Relaxed crystal structures

Ti2SiH (I4/mcm), relaxed in r2SCAN:
{"group": "I4/mcm", "cell": {"a": 6.156, "c": 5.056}, "sites": [["Ti", "8h", 0.1614, 0.6614, 0], ["Si", "4a", 0, 0, 0.25], ["H", "4b", 0, 0.5, 0.25]]}

Ti3B4H (R-3m), relaxed in r2SCAN:
{"group": "R-3m", "cell": {"a": 3.019, "c": 26.624}, "sites": [["Ti", "3a", 0, 0, 0], ["Ti", "6c", 0, 0, 0.1198], ["B", "6c", 0, 0, 0.3947], ["B", "6c", 0, 0, 0.2725], ["H", "3b", 0, 0, 0.5]]}

Ti2B2H (R-3m), no spin, relaxed in r2SCAN:
{"group": "R-3m", "cell": {"a": 3.014, "c": 16.969}, "sites": [["Ti", "6c", 0, 0, 0.0928], ["B", "6c", 0, 0, 0.3338], ["H", "3b", 0, 0, 0.5]]}

TiBH (P63/mmc), relaxed in r2SCAN:
{"group": "P6_3/mmc", "cell": {"a": 3.028, "c": 11.803}, "sites": [["Ti", "4f", "1/3", "2/3", 0.1154], ["B", "2b", 0, 0, 0.25], ["B", "2d", "1/3", "2/3", 0.75], ["H", "4f", "1/3", "2/3", 0.9544]]}
